Relaxed surfaces of C12Hf16S8Ag (P-3m1)

Miller indices refer to the conventional cell with roughly a = 6.7 Å, c = 14.7 Å. A slab's termination, or an adsorbate's site, needn't be the most stable one. Unless it was free, the lattice is the bulk crystal's, which may come from another functional.

A (0001) slab (2 Ag, 24 C, 32 Hf and 16 S atoms), relaxed in r2SCAN:
74
Lattice="6.7172 0 0 0 11.6345 0 0 0 29.6974" pbc="T T F"
Ag 0 11.632 7.701
S 1.718 0.991 9.281
S 4.999 0.991 9.281
S 0 3.875 9.297
S 3.359 3.881 9.301
S 1.682 6.785 9.297
S 5.036 6.785 9.297
S 0 9.648 9.276
S 3.359 9.698 9.296
Hf 0 0.001 10.92
Hf 1.679 2.93 10.893
Hf 5.038 2.93 10.893
Hf 0 5.821 10.877
Hf 3.359 5.818 10.879
Hf 1.692 8.713 10.891
Hf 5.025 8.713 10.891
Hf 3.359 11.617 10.907
C 0 1.93 12.17
C 3.359 1.934 12.169
C 1.678 4.846 12.177
C 5.039 4.846 12.177
C 0 7.76 12.17
C 3.359 7.758 12.173
C 1.673 10.668 12.167
C 5.044 10.668 12.167
Hf 1.681 0.972 13.535
Hf 5.036 0.972 13.535
Hf 0 3.881 13.533
Hf 3.359 3.882 13.535
Hf 1.68 6.785 13.532
Hf 5.037 6.785 13.532
Hf 0 9.691 13.532
Hf 3.359 9.693 13.541
C 1.679 2.909 14.849
C 5.038 2.909 14.849
C 0 5.819 14.849
C 3.359 5.817 14.845
C 1.679 8.726 14.849
C 5.038 8.726 14.849
C 3.359 11.632 14.848
C 0 0 14.852
Hf 0 1.936 16.163
Hf 3.359 1.936 16.165
Hf 1.678 4.845 16.163
Hf 5.039 4.845 16.163
Hf 0 7.759 16.156
Hf 3.359 7.76 16.165
Hf 1.679 10.666 16.166
Hf 5.038 10.666 16.166
C 1.681 0.971 17.521
C 5.037 0.971 17.521
C 0 3.883 17.528
C 3.359 3.887 17.528
C 1.685 6.783 17.531
C 5.032 6.783 17.531
C 0 9.693 17.524
C 3.359 9.692 17.528
Hf 0 0 18.818
Hf 1.679 2.887 18.804
Hf 5.038 2.887 18.804
Hf 0 5.835 18.79
Hf 3.359 5.816 18.777
Hf 1.666 8.739 18.806
Hf 5.051 8.739 18.806
Hf 3.359 11.631 18.82
S 0 1.936 20.396
S 3.359 1.943 20.4
S 1.641 4.826 20.416
S 5.077 4.826 20.416
S 0 7.754 20.402
S 3.359 7.804 20.421
S 1.677 10.667 20.401
S 5.04 10.667 20.401
Ag 3.359 5.819 21.997

A (0001) slab (1 Ag, 12 C, 16 Hf and 8 S atoms), relaxed in r2SCAN with the first 16 atoms held:
37
Lattice="6.7172 0 0 -3.3586 5.8172 0 0 0 27.9069" pbc="T T F"
Hf 1.681 0.97 11.743
Hf 5.036 0.97 11.743
Hf 0 3.878 11.749
Hf 3.359 3.876 11.743
C 0 0 13.058
C 3.359 0 13.058
C -1.679 2.909 13.058
C 1.679 2.909 13.058
Hf 0 1.941 14.374
Hf 3.359 1.939 14.368
Hf -1.678 4.847 14.374
Hf 1.678 4.847 14.374
C 1.677 0.968 15.736
C 5.04 0.968 15.736
C 0 3.878 15.736
C 3.359 3.881 15.736
S 1.679 0.969 7.514
S 5.038 0.969 7.514
S 0 3.878 7.513
S 3.359 3.878 7.514
Hf 0 0 9.091
Hf -1.679 2.909 9.091
Hf 1.679 2.909 9.091
Hf 0 5.817 9.091
C 0 1.939 10.396
C 3.359 1.939 10.395
C -1.679 4.848 10.396
C 1.679 4.848 10.396
Hf 0 0 16.978
Hf 3.359 0.016 16.994
Hf 1.693 2.901 16.994
Hf 5.024 2.901 16.994
S 3.359 1.939 18.61
S 0 1.983 18.621
S -1.641 4.826 18.621
S 1.641 4.826 18.621
Ag 0 0 20.184
